Relaxed crystal structures

SnF4 (I4/mmm), relaxed in optB86b-vdW:
{"group": "I4/mmm", "cell": {"a": 4.117, "c": 7.905}, "sites": [["Sn", "2a", 0, 0, 0], ["F", "4c", 0, 0.5, 0], ["F", "4e", 0, 0, 0.2406]]}

CuSnF6 (P-1), relaxed in optB86b-vdW:
{"group": "P-1", "cell": {"a": 5.521, "b": 5.693, "c": 5.425, "alpha": 55.52, "beta": 54.77, "gamma": 52.77}, "sites": [["Cu", "1a", 0, 0, 0], ["Sn", "1h", 0.5, 0.5, 0.5], ["F", "2i", 0.7536, 0.1093, 0.385], ["F", "2i", 0.3943, 0.7582, 0.0961], ["F", "2i", 0.111, 0.4205, 0.7331]]}

HgSnF6 (R-3), relaxed in optB86b-vdW:
{"group": "R-3", "cell": {"a": 5.247, "c": 15.182}, "sites": [["Sn", "3a", 0, 0, 0], ["Hg", "3b", 0, 0, 0.5], ["F", "18f", 0.3162, 0.3018, 0.0765]]}

PbSnF8 (Cmmm), relaxed in optB86b-vdW:
{"group": "Cmmm", "cell": {"a": 6, "b": 7.943, "c": 5.967}, "sites": [["Sn", "2a", 0, 0, 0], ["Pb", "2c", 0.5, 0, 0.5], ["F", "8o", 0.2404, 0, 0.2434], ["F", "4i", 0, 0.2407, 0], ["F", "4j", 0, 0.2504, 0.5]]}

HgSnF8 (P-1), relaxed in optB86b-vdW:
{"group": "P-1", "cell": {"a": 5.265, "b": 5.98, "c": 5.665, "alpha": 53.83, "beta": 93.25, "gamma": 94.02}, "sites": [["Hg", "1a", 0, 0, 0], ["Sn", "1e", 0.5, 0.5, 0], ["F", "2i", 0.1621, 0.2359, 0.131], ["F", "2i", 0.6535, 0.2944, 0.8703], ["F", "2i", 0.8402, 0.7474, 0.3726], ["F", "2i", 0.6521, 0.256, 0.3798]]}

HgF4 (P21/c), relaxed in optB86b-vdW:
{"group": "P2_1/n", "cell": {"a": 4.779, "b": 5.668, "c": 5.459, "beta": 102.95}, "sites": [["Hg", "2a", 0, 0, 0], ["F", "4e", 0.2811, 0.151, -0.1513], ["F", "4e", 0.239, 0.0645, 0.329]]}

HgSnF8 (C2/m), relaxed in optB86b-vdW:
{"group": "C2/m", "cell": {"a": 5.945, "b": 5.739, "c": 10.171, "beta": 101.88}, "sites": [["Hg", "2a", 0, 0, 0], ["Sn", "2c", 0, 0, 0.5], ["F", "4f", 0.25, 0.25, 0.5], ["F", "4i", 0.9334, 0, 0.3105], ["F", "8j", 0.1617, 0.2378, 0.1171]]}

CuSnF8 (C2/m), relaxed in optB86b-vdW:
{"group": "C2/m", "cell": {"a": 9.738, "b": 5.569, "c": 4.745, "beta": 95.85}, "sites": [["Cu", "2a", 0, 0, 0], ["Sn", "2d", 0, 0.5, 0.5], ["F", "4i", 0.1457, 0, 0.2528], ["F", "4i", 0.3296, 0, 0.6666], ["F", "8j", 0.0821, 0.2449, 0.7861]]}

HgSnF8 (Cmmm), relaxed in optB86b-vdW:
{"group": "Cmmm", "cell": {"a": 6.207, "b": 5.552, "c": 8.774}, "sites": [["Hg", "2a", 0, 0, 0], ["Sn", "2c", 0.5, 0, 0.5], ["F", "4f", 0.25, 0.25, 0.5], ["F", "4l", 0, 0.5, 0.2849], ["F", "4g", 0.3099, 0, 0], ["F", "4k", 0, 0, 0.2195]]}

HgSnF7 (P1), relaxed in optB86b-vdW:
{"group": "P1", "cell": {"a": 5.573, "b": 5.195, "c": 4.961, "alpha": 103.88, "beta": 99.72, "gamma": 93.84}, "sites": [["Sn", "1a", 0, 0, 0], ["Hg", "1a", 0.434, 0.6187, 0.7966], ["F", "1a", 0.981, 0.1902, 0.3769], ["F", "1a", 0.0785, 0.7595, 0.6403], ["F", "1a", 0.3199, 0.8529, 0.1574], ["F", "1a", 0.6757, 0.0485, 0.8006], ["F", "1a", 0.8155, 0.6547, 0.0354], ["F", "1a", 0.2001, 0.2942, 0.9308], ["F", "1a", 0.5338, 0.4269, 0.4429]]}

CuSnF8 (Cmmm), relaxed in optB86b-vdW:
{"group": "Cmmm", "cell": {"a": 6.137, "b": 5.509, "c": 8.563}, "sites": [["Cu", "2a", 0, 0, 0], ["Sn", "2c", 0.5, 0, 0.5], ["F", "4f", 0.25, 0.25, 0.5], ["F", "4l", 0, 0.5, 0.279], ["F", "4g", 0.2848, 0, 0], ["F", "4k", 0, 0, 0.2042]]}

TlSnF7 (R3), relaxed in optB86b-vdW:
{"group": "R3", "cell": {"a": 5.635, "c": 13.829}, "sites": [["Sn", "3a", 0, 0, 0], ["Tl", "3a", 0, 0, 0.5241], ["F", "3a", 0, 0, 0.6726], ["F", "9b", 0.2288, 0.3251, 0.0843], ["F", "9b", 0.7117, 0.7501, 0.9061]]}

PbSnF6 (R-3), relaxed in optB86b-vdW:
{"group": "R-3", "cell": {"a": 7.247, "c": 7.197}, "sites": [["Sn", "3a", 0, 0, 0], ["Pb", "3b", 0, 0, 0.5], ["F", "18f", 0.1757, 0.2386, 0.1737]]}

HgSnF8 (Cmmm), relaxed in r2SCAN+rVV10:
{"group": "Cmmm", "cell": {"a": 6.153, "b": 5.436, "c": 8.493}, "sites": [["Hg", "2a", 0, 0, 0], ["Sn", "2c", 0.5, 0, 0.5], ["F", "4f", 0.25, 0.25, 0.5], ["F", "4l", 0, 0.5, 0.2797], ["F", "4g", 0.3095, 0, 0], ["F", "4k", 0, 0, 0.2247]]}
